Relaxed structures: amorphous Si65Al23B12 oxynitride with 65% N

A learned potential made each cell by melting and quenching, and DFT then relaxed it at 0 K.

A cell of the glass, with its volume free (Al9B5N36O19Si26), relaxed in r2SCAN+rVV10:
95
Lattice="10.3597 0 0 0 10.3597 0 0 0 10.3597" pbc="T T T"
Si 1.635 3.535 0.025
Si 7.646 7.343 0.01
N 1.762 1.86 0.084
Si 2.487 8.032 0.248
N 9.787 1 0.353
Si 2.678 0.539 0.653
N 4.344 0.645 0.73
N 6.731 1.006 0.71
Al 8.299 1.823 0.874
O 1.671 4.148 1.457
N 7.227 7.24 1.584
Al 7.785 5.318 1.68
Si 5.543 0.632 1.943
Al 0.248 0.477 1.967
N 2.019 0.11 2.104
N 8.192 3.207 2.149
N 2.869 7.859 2.156
O 6.297 4.699 2.555
O 9.122 5.776 2.634
B 2.61 6.483 2.629
N 5.559 9.383 2.672
O 3.585 5.391 2.838
Si 6.691 8.039 2.918
O 10.312 9.217 2.947
O 1.451 6.069 3.046
N 5.493 1.939 3.106
Al 1.893 4.302 3.146
Si 4.294 8.349 3.213
N 10.358 1.715 3.285
Si 6.734 3.132 3.33
Al 1.827 9.159 3.299
Si 9.322 2.991 3.539
Si 5.093 5.379 3.508
N 5.383 7.044 3.602
N 2.69 2.731 3.778
Si 9.716 5.81 4.104
N 0.123 4.221 4.226
N 7.799 8.417 4.169
Si 1.378 1.74 4.286
Si 4.272 2.416 4.313
Si 9.5 8.614 4.25
O 1.741 0.177 4.648
N 7.952 2.742 4.585
N 5.262 3.996 4.619
O 10.329 7.26 4.564
N 3.361 8.784 4.586
O 8.567 5.638 5.249
O 6.961 0.266 5.29
O 9.84 9.59 5.48
N 4.145 1.249 5.631
Si 7.025 9.012 5.624
Si 3.093 10.276 5.562
Si 7.679 1.604 5.854
N 0.985 2.256 5.857
Si 0.853 3.953 5.865
N 2.102 4.972 5.94
Al 5.872 4.047 6.411
Al 3.852 8.071 6.364
N 5.62 8.464 6.405
O 6.413 2.34 6.635
B 3.233 5.256 6.637
Al 8.728 5.354 6.928
O 3.791 6.449 6.896
N 8.916 1.109 6.959
N 7.939 8.827 7.092
N 2.837 9.559 7.071
Si 9.371 9.695 7.052
Si 10.35 1.999 7.204
O 4.193 4.138 7.17
Al 5.131 1.176 7.263
N 10.065 3.818 7.272
N 7.026 4.985 7.449
Si 6.413 8.733 7.943
N 0.218 8.898 8.038
N 9.895 6.042 8.233
Si 1.653 9.87 8.293
N 0.798 1.076 8.387
B 10.288 4.685 8.49
N 5.802 10.235 8.487
N 4.852 2.192 8.834
Si 4.225 3.719 8.811
Si 6.6 5.668 8.886
N 6.568 7.403 9.048
Si 10.273 7.514 9.047
O 2.759 4.102 9.345
N 5.151 5.002 9.547
O 0.241 4.035 9.656
Si 5.486 0.912 9.821
B 0.538 1.296 9.848
B 4.372 6.089 9.887
N 2.288 9.597 9.894
O 9.041 8.017 10.012
N 3.796 7.196 10.093
O 1.125 7.253 10.136
O 7.727 5.549 10.198

A cell of the glass, with its volume free (Al10B5N37O21Si27), relaxed in r2SCAN+rVV10:
100
Lattice="10.3503 0 0 0 10.3503 0 0 0 10.3503" pbc="T T T"
Si 1.698 2.008 0.089
Al 5.466 8.065 0.319
N 1.573 3.676 0.391
O 4.217 4.037 0.483
N 0.9 8.456 0.549
Si 3.381 0.311 0.744
N 3.703 8.95 0.679
Si 9.028 5.111 0.824
Si 2.391 7.73 0.76
Si 2.827 4.755 0.866
N 9.241 0.027 0.951
Si 8.553 1.574 1.105
N 7.372 4.887 1.074
Si 6.036 0.473 1.348
N 1.804 0.838 1.424
O 5.305 6.67 1.364
O 6.46 9.204 1.496
N 10.029 6.105 1.606
Al 0.438 9.854 1.576
O 9.491 2.683 1.801
N 4.5 0.699 2.039
N 7.138 1.48 2.069
Si 6.453 5.796 2.132
O 2.893 5.045 2.477
O 2.775 7.606 2.459
Al 3.888 9.051 2.713
N 7.511 7.028 2.826
Si 9.192 6.52 2.996
Si 6.894 8.577 3.07
O 5.906 4.759 3.316
Al 1.64 1.091 3.435
O 0.211 10.185 3.379
Al 9.533 3.274 3.461
Si 3.012 6.285 3.492
N 5.318 8.622 3.69
B 9.448 9.299 3.748
N 8.046 9.72 3.712
Si 7.369 1.048 3.753
Si 4.223 1.165 3.766
N 9.102 5.016 3.847
O 3.029 10.198 3.804
N 9.852 7.904 3.929
O 0.792 2.66 4.01
N 3.047 2.295 4.089
N 8.505 2.07 4.436
O 1.714 6.399 4.385
N 5.784 1.132 4.48
N 4.378 6.477 4.523
B 2.013 3.096 4.66
Si 5.542 5.201 4.844
B 5.1 7.738 4.803
Si 0.633 7.353 5.118
Si 8.798 5.299 5.475
N 7.076 5.714 5.668
N 1.957 4.025 5.777
O 1.486 8.546 5.84
N 5.848 7.942 6.015
Si 8.708 2.395 6.072
N 4.938 4.165 6.078
N 10.169 6.212 6.081
B 6.952 7.097 6.235
Al 5.754 1.481 6.282
N 9.4 3.901 6.357
O 7.142 2.647 6.6
Si 0.546 4.725 6.619
O 4.148 1.065 6.768
Si 3.373 4.286 6.796
O 9.529 1.259 6.876
O 7.945 7.541 7.077
Al 6.417 4.267 7.266
Si 2.158 8.941 7.3
N 1.742 0.286 7.549
O 3.241 5.802 7.519
O 6.385 0.344 7.631
O 3.738 8.864 7.57
Al 5.503 8.892 7.59
Si 3.028 1.427 7.86
N 3.222 3.122 8.019
Si 0.18 0.772 8.062
N 0.959 4.914 8.278
N 1.375 7.773 8.36
N 6.985 5.474 8.481
Si 2.071 6.198 8.615
Si 7.562 7.071 8.615
N 6.098 2.925 8.93
N 9.785 9.805 8.877
Si 6.674 1.302 8.977
N 6.279 8.124 9.086
N 0.556 2.057 9.159
Si 0.375 3.789 9.42
O 9.029 7.305 9.422
Si 0.037 8.254 9.388
Al 4.34 3.024 9.465
N 8.191 1.332 9.706
N 3.249 1.369 9.743
Al 7.268 4.219 9.721
N 9.163 4.153 9.825
B 9.026 0.129 9.898
O 5.726 0.547 10.118
N 2.588 6.232 10.302

A cell of the glass, with its volume free (Al10B5N39O20Si28), relaxed in r2SCAN+rVV10:
102
Lattice="10.3602 0 0 0 10.3602 0 0 0 10.3602" pbc="T T T"
Si 7.349 2.8 0.047
Al 5.395 9.249 0.061
O 2.989 3.352 0.155
N 0.553 4.736 0.15
Si 2.223 4.911 0.2
N 4.115 7.956 0.212
O 7.107 8.528 0.409
N 5.821 3.179 0.719
Si 2.391 1.921 0.855
B 8.878 0.776 0.953
N 8.444 2.107 1.177
O 1.013 9.777 1.333
B 3.907 7.858 1.636
N 5.746 10.268 1.564
Si 0.546 4.034 1.723
O 3.497 1.347 1.861
N 1.125 2.417 1.909
O 2.076 4.965 1.918
Si 7.059 9.244 1.903
N 8.534 10.132 1.966
Si 5.988 3.815 2.306
N 6.656 5.453 2.438
O 9.266 6.67 2.419
N 3.484 9.102 2.365
N 4.119 6.704 2.53
Si 4.408 0.159 2.559
N 9.46 4.119 2.631
Si 1.834 9.143 2.623
Si 8.654 2.606 2.801
N 1.257 7.548 2.759
B 10.198 7.566 2.911
O 4.571 3.556 3.045
Si 8.354 5.432 2.975
O 7.111 2.926 3.183
Si 5.663 6.685 3.239
Al 2.448 6.186 3.252
N 6.636 8.227 3.273
Si 9.052 10.16 3.552
Al 1.343 1.8 3.704
N 9.669 8.63 3.772
O 1.658 10.287 3.923
N 9.638 1.484 3.983
N 4.575 0.807 4.18
Si 4.277 2.535 4.321
N 8.042 5.232 4.614
N 2.626 2.75 4.717
N 1.917 5.163 4.694
N 7.874 10.274 4.831
Si 6.863 8.865 4.94
N 5.476 6.449 5.062
O 10.159 6.528 5.249
O 2.967 8.017 5.191
B 2.679 4.097 5.327
N 5.409 3.098 5.446
Si 9.554 7.986 5.351
Si 8.698 1.177 5.645
Si 7.131 6.234 5.642
Al 1.996 9.419 5.655
Si 4.644 0.183 5.841
Si 0.673 5.332 5.819
N 7.889 7.763 5.783
N 5.362 8.999 5.754
N 7.772 2.539 5.935
Si 8.382 4.137 5.892
Si 4.379 7.611 5.927
B 6.362 2.231 5.984
N 10.073 3.93 6.047
N 0.293 8.923 6.233
N 3.413 4.505 6.556
N 5.914 1.034 6.675
Al 5.244 4.399 6.669
N 3.127 0.162 6.765
N 7.201 5.049 6.877
N 9.592 0.933 7.2
Al 0.154 2.704 7.391
O 1.215 5.776 7.35
N 3.849 7.102 7.512
Si 2.832 5.704 7.606
Si 10.023 9.481 7.644
O 1.815 2.373 7.66
Si 2.796 1.218 8.154
Si 5.771 0.992 8.343
N 8.446 9.315 8.292
O 5.514 4.191 8.453
O 9.564 3.315 8.627
Si 8.566 0.651 8.717
O 4.332 1.874 8.705
Al 6.968 5.339 8.712
O 0.82 9.28 8.802
O 5.402 9.894 8.846
O 8.694 6.361 8.95
N 6.107 6.897 8.978
N 7.185 1.605 9.121
Si 4.445 6.969 9.188
Al 7.691 7.832 9.18
Al 9.484 4.834 9.415
N 3.24 5.589 9.38
Al 4.608 3.439 9.723
N 2.161 0.897 9.822
O 7.815 4.33 9.989
N 9.603 0.538 10.101
Si 0.82 10.235 10.137

A cell of the glass, with its volume free (Al9B5N38O20Si28), relaxed in r2SCAN+rVV10:
100
Lattice="10.311 0 0 0 10.311 0 0 0 10.311" pbc="T T T"
N 1.241 6.458 0.22
Si 7.757 8.024 0.407
Si 7.739 2.841 0.843
N 4.522 5.23 0.82
O 9.102 7.168 0.815
Si 0.28 7.777 0.794
Si 4.852 3.549 0.945
N 5.119 0.535 1.051
Si 3.417 0.961 1.314
N 3.184 7.816 1.477
N 9.207 2.598 1.631
N 3.514 2.723 1.597
Al 0.124 4.036 1.671
N 6.269 2.945 1.791
O 6.979 8.316 1.827
B 2.163 8.911 2.076
Si 5.992 1.271 2.336
Al 3.58 6.093 2.338
N 0.735 8.588 2.296
N 2.938 10.049 2.454
N 7.542 0.559 2.625
N 1.901 5 2.556
Si 2.805 3.572 2.864
Al 4.307 8.586 2.863
Si 8.852 1.589 2.996
Si 7.318 9.239 3.132
N 9.911 4.82 3.248
O 1.88 2.406 3.413
O 4.13 4.341 3.512
B 0.854 5.43 3.542
O 6.949 4.755 3.553
N 10.181 0.752 3.68
N 5.137 1.678 3.742
Al 5.754 3.483 3.746
Si 10.299 9.331 3.737
N 4.189 6.999 3.907
N 5.739 9.319 3.908
O 8.328 2.645 4.134
N 8.673 8.75 4.098
Si 0.876 1.862 4.555
Si 9.285 3.921 4.583
O 1.074 6.265 4.638
Si 5.297 0.423 4.866
Si 7.007 5.209 5.1
N 1.072 8.915 5.061
Al 4.084 5.477 5.182
N 6.876 6.829 5.244
N 0.274 3.192 5.352
Al 5.402 7.93 5.394
N 5.625 4.176 5.609
Si 8.047 8.005 5.61
N 1.736 1.097 5.752
N 8.506 4.774 5.82
Si 0.822 7.385 5.799
Si 2.246 9.794 5.947
N 4.03 9.902 5.894
O 2.812 4.65 5.955
N 6.228 1.218 6.091
N 9.487 7.357 6.413
N 6.835 8.922 6.399
Al 1.354 4.035 6.556
O 4.331 6.897 6.563
Si 5.599 2.792 6.663
O 2.081 7.607 6.904
Si 9.265 5.756 7.006
B 1.809 1.41 7.112
Si 6.81 0.028 7.229
N 4.111 2.202 7.329
Si 4.143 0.497 7.445
B 3.308 7.163 7.435
N 0.45 5.275 7.612
N 2.32 0.072 7.74
O 6.681 3.124 7.833
O 8.25 0.293 7.914
N 1.521 2.603 7.891
O 7.978 5.561 8.179
O 9.162 3.093 8.326
N 5.497 0.127 8.476
Si 7.811 3.916 8.588
O 5.652 5.443 8.599
B 6.727 6.306 8.834
Al 3.242 2.681 8.912
N 3.479 7.059 8.906
Si 0.216 2.588 9.011
O 3.041 4.508 9.057
Al 1.277 5.219 9.243
Si 1.529 0.095 9.413
Si 8.663 0.454 9.472
N 0.004 0.964 9.465
Si 4.287 5.611 9.477
N 6.805 7.409 9.562
O 4.974 2.693 9.79
Si 5.763 1.1 9.863
N 1.294 8.849 9.997
N 2.722 1.111 10.053
N 7.428 1.495 10.101
O 0.598 3.765 10.172
O 7.689 4.157 10.192
Si 2.486 7.605 10.197
O 8.575 9.4 10.308

A cell of the glass, with its volume free (Al10B5N37O21Si27), relaxed in r2SCAN+rVV10:
100
Lattice="10.3881 0 0 0 10.3881 0 0 0 10.3881" pbc="T T T"
N 2.789 2.474 0.025
Si 5.271 8.594 0.106
O 3.777 9.28 0.107
N 9.119 9.511 0.1
N 1.555 0.065 0.208
Si 0.503 5.783 0.233
Al 3.07 6.813 0.276
Si 6.641 2.471 0.415
N 7.054 5.994 0.491
N 4.848 7.039 0.471
Al 10.192 0.591 0.622
N 8.096 3.379 0.609
Si 7.623 10.105 0.574
N 2.2 5.169 0.775
B 5.676 6.013 0.942
O 6.438 9.122 1.112
Si 8.106 4.94 1.342
O 9.632 5.61 1.267
N 2.068 7.693 1.518
Si 1.893 9.353 1.511
Al 2.422 1.671 1.625
O 8.277 0.594 1.824
N 5.115 5.001 1.828
O 0.53 1.815 1.916
N 6.191 2.158 2.147
Si 3.368 4.642 2.181
N 2.88 0.027 2.433
O 0.399 9.488 2.368
N 3.342 2.987 2.586
O 7.397 4.881 2.819
B 6.031 4.631 2.887
Si 7.548 1.462 3.047
Al 2.001 6.982 3.203
Si 4.808 2.483 3.267
O 3.057 5.646 3.398
Si 0.076 2.144 3.5
O 8.848 2.261 3.579
Si 0.786 9.504 3.938
Si 3.614 9.937 3.875
N 4.601 1.008 4.096
N 0.669 3.571 4.061
N 5.475 3.922 4.072
O 0.597 6.465 4.146
B 5.669 0.082 4.233
N 2.357 8.59 4.226
N 5.139 9.103 4.276
N 7.027 0.548 4.412
N 0.708 0.798 4.523
N 10.091 8.784 5.051
B 0.862 4.195 5.163
O 6.029 6.336 5.227
Si 5.47 4.809 5.488
Si 0.27 7.211 5.513
Si 5.738 7.993 5.485
O 3.037 10.164 5.831
Al 2.055 1.23 5.896
Al 10.011 10.358 5.923
O 2.996 2.673 5.958
Si 2.829 8.493 5.976
Si 7.234 0.116 6.093
N 7.154 8.746 6.114
O 3.968 5.169 6.399
N 1.159 4.611 6.455
O 9.498 6.482 6.506
N 4.329 7.828 6.521
N 1.596 7.456 6.579
N 8.635 0.791 6.703
O 6.109 3.84 6.656
Si 2.74 4.042 6.731
Al 8.534 8.002 7.045
O 6.081 0.641 7.135
N 0.809 0.815 7.273
O 9.535 3.137 7.529
Al 9.916 4.9 7.539
Si 4.307 6.547 7.681
Si 9.681 1.559 7.78
N 10.03 9.052 7.849
B 0.847 9.849 7.877
Si 6.345 4.268 8.214
O 3.098 3.716 8.324
N 5.769 5.933 8.296
Si 1.661 7.573 8.319
N 2.099 9.269 8.299
N 7.991 4.754 8.548
Si 5.737 0.323 8.683
N 4.097 0.89 8.815
N 3.015 6.648 8.767
N 8.156 7.554 8.766
O 5.745 9.093 8.989
Si 7.266 6.244 9.197
Si 4.003 2.517 9.293
N 0.29 4.548 9.379
Si 9.522 8.343 9.37
O 9.681 1.663 9.462
N 5.604 3.217 9.453
Al 9.126 3.464 9.479
Si 2.868 10.233 9.5
N 0.482 7.218 9.583
Al 1.969 3.918 9.801
N 6.797 0.917 9.973

A cell of the glass, with its volume free (Al10B5N39O20Si28), relaxed in r2SCAN+rVV10:
102
Lattice="10.5618 0 0 0 10.5618 0 0 0 10.5618" pbc="T T T"
Si 3.865 4.922 0.211
O 7.569 6.439 0.217
N 6.342 8.495 0.194
Si 2.955 10.542 0.223
N 4.061 6.604 0.346
Si 5.49 10.16 0.475
N 3.927 9.151 0.598
Si 0.847 1.957 0.744
Si 0.054 4.697 0.732
O 0.186 6.287 0.74
O 9.75 1.725 0.784
Si 8.478 2.84 0.796
N 6.835 2.325 1.047
B 6.935 7.389 0.957
N 1.933 0.737 1.351
Si 3.336 7.723 1.403
N 1.107 3.487 1.509
N 9.139 4.229 1.595
N 3.595 4.535 1.802
Al 10.555 7.482 2.005
N 1.762 8.017 2.046
N 5.732 10.494 2.095
O 6.945 7.329 2.311
Si 6.625 1.309 2.406
N 9.282 8.808 2.462
Si 2.36 3.749 2.631
B 9.065 4.92 2.809
O 8.136 1.019 2.917
Al 9.564 10.542 2.982
Si 2.284 0.751 3.098
N 4.048 7.559 3.085
Al 3.922 5.646 3.271
N 10.05 6.023 3.283
Si 7.933 8.197 3.306
Al 4.993 9.339 3.328
N 3.06 2.322 3.438
N 0.632 0.756 3.546
Si 2.481 8.358 3.59
O 5.897 2 3.728
N 3.189 9.95 3.7
N 2.183 4.945 3.897
N 8.143 4.895 3.927
N 5.108 4.498 4.09
Si 4.547 2.793 4.226
N 6.713 9.183 4.268
Si 0.91 5.931 4.364
B 9.069 6.009 4.54
Si 6.67 4.562 4.604
N 8.308 7.266 4.718
N 1.555 7.503 4.758
O 9.282 0.07 4.926
Si 10.502 1.201 5.001
N 9.807 2.759 5.089
Al 7.592 10.489 5.391
Si 7.102 8.06 5.625
N 10.291 5.442 5.662
N 4.515 2.569 5.944
O 5.862 7.035 5.884
Si 8.413 2.87 6.113
N 6.983 3.867 6.107
O 7.33 1.53 6.175
Si 0.044 3.798 6.306
O 0.811 1.076 6.356
Al 1.033 8.054 6.402
N 7.502 9.276 6.744
Si 5.997 2.563 6.769
Al 3.282 3.518 6.95
N 9.888 8 6.882
N 1.702 9.555 7.044
N 1.472 3.754 7.202
O 3.813 5.361 7.231
B 0.63 10.529 7.166
Al 10.046 6.334 7.34
Al 4.991 6.722 7.301
N 9.348 3.354 7.411
O 1.314 6.582 7.632
Si 8.958 9.1 7.661
O 9.951 10.431 7.793
O 4.212 10.444 7.897
Si 2.929 9.422 8.136
Si 2.696 6.117 8.332
N 3.637 7.729 8.278
N 5.87 2.212 8.433
O 3.298 2.461 8.355
N 8.657 5.783 8.353
Si 4.4 1.326 8.731
O 6.091 6.838 8.681
Si 9.048 4.196 8.843
Si 1.477 3.551 8.973
Si 7.724 6.864 9.194
N 8.288 8.517 9.171
N 2.6 4.86 9.518
O 2.166 9.961 9.487
N 10.551 4.219 9.642
O 1.354 2.097 9.754
N 7.95 3.434 9.818
Al 4.854 7.761 9.814
B 7.303 9.243 9.895
Si 6.325 2.979 10.011
O 6.846 10.525 9.959
O 5.199 4.151 10.171
N 4.387 0.873 10.359
